Relaxed structures from a DFT study of gaseous TiCpBr2; name: dibromo(cyclopentadienyl)titanium

They can include metastable forms and fragments. An ion may have rearranged or come apart. Learned potentials proposed many of the starting structures.

The neutral form of TiCpBr2 (2 Br, 5 C, 5 H and 1 Ti atoms, doublet), relaxed in ωB97X-D3(BJ):
13
pbc="F F F"
Ti -0.759 -1.07 -0.094
C -0.368 0.991 0.884
C -0.441 1.206 -0.516
C 0.626 0.503 -1.127
C 1.365 -0.151 -0.108
C 0.755 0.159 1.137
H -1.06 1.38 1.632
H -1.215 1.767 -1.039
H 0.81 0.432 -2.199
H 2.235 -0.791 -0.255
H 1.067 -0.215 2.112
Br -0.916 -2.74 1.592
Br -2.1 -1.47 -2.02

The cation of TiCpBr2 (2 Br, 5 C, 5 H and 1 Ti atoms, charge +1, singlet), relaxed in ωB97X-D3(BJ):
13
pbc="F F F"
Ti -0.399 -0.893 0.851
C -0.878 0.993 -0.328
C 0.277 1.268 0.466
C 1.309 0.402 0.041
C 0.796 -0.404 -1.023
C -0.543 -0.011 -1.274
H -1.854 1.473 -0.224
H 0.338 1.986 1.285
H 2.309 0.334 0.473
H 1.339 -1.194 -1.548
H -1.212 -0.444 -2.017
Br 0.336 -0.918 3.016
Br -1.819 -2.592 0.282

The anion of TiCpBr2 (2 Br, 5 C, 5 H and 1 Ti atoms, charge -1, triplet), relaxed in ωB97X-D3(BJ):
13
pbc="F F F"
Ti -0.367 -0.925 0.884
C 0.209 1.307 0.426
C 1.298 0.479 0.034
C 0.863 -0.33 -1.052
C -0.49 0.001 -1.323
C -0.897 1.01 -0.415
H 0.214 2.018 1.254
H 2.283 0.454 0.504
H 1.454 -1.084 -1.574
H -1.13 -0.492 -2.055
H -1.89 1.458 -0.357
Br 0.285 -0.968 3.333
Br -1.832 -2.927 0.342
